Relaxed crystal structures

La2Au3Al4Ge (P-4m2), relaxed in r2SCAN:
{"group": "P-4m2", "cell": {"a": 4.455, "c": 10.42}, "sites": [["La", "2g", 0, 0.5, 0.2474], ["Au", "1a", 0, 0, 0], ["Au", "2g", 0, 0.5, 0.6284], ["Al", "1c", 0.5, 0.5, 0.5], ["Al", "1d", 0, 0, 0.5], ["Al", "2g", 0, 0.5, 0.8685], ["Ge", "1b", 0.5, 0.5, 0]]}

RbAuPb2 (Cmcm), relaxed in r2SCAN:
{"group": "Cmcm", "cell": {"a": 4.639, "b": 13.562, "c": 8.274}, "sites": [["Rb", "4c", 0, 0.0512, 0.25], ["Au", "4c", 0, 0.7808, 0.25], ["Pb", "8f", 0, 0.3391, 0.0543]]}

Sr3Pd2Au9 (Immm), relaxed in r2SCAN:
{"group": "Immm", "cell": {"a": 4.528, "b": 10.098, "c": 13.288}, "sites": [["Sr", "2a", 0, 0, 0], ["Sr", "4i", 0, 0, 0.3058], ["Pd", "4h", 0, 0.1792, 0.5], ["Au", "2d", 0.5, 0, 0.5], ["Au", "8l", 0, 0.2779, 0.1213], ["Au", "8l", 0, 0.3649, 0.3359]]}

La2Au3Al4Ge (P4mm), relaxed in r2SCAN:
{"group": "P4mm", "cell": {"a": 4.324, "c": 11.111}, "sites": [["La", "1a", 0, 0, 0], ["La", "1b", 0.5, 0.5, 0.5007], ["Al", "2c", 0.5, 0, 0.2456], ["Al", "2c", 0.5, 0, 0.7457], ["Au", "1a", 0, 0, 0.3632], ["Au", "1a", 0, 0, 0.6166], ["Au", "1b", 0.5, 0.5, 0.8706], ["Ge", "1b", 0.5, 0.5, 0.1007]]}
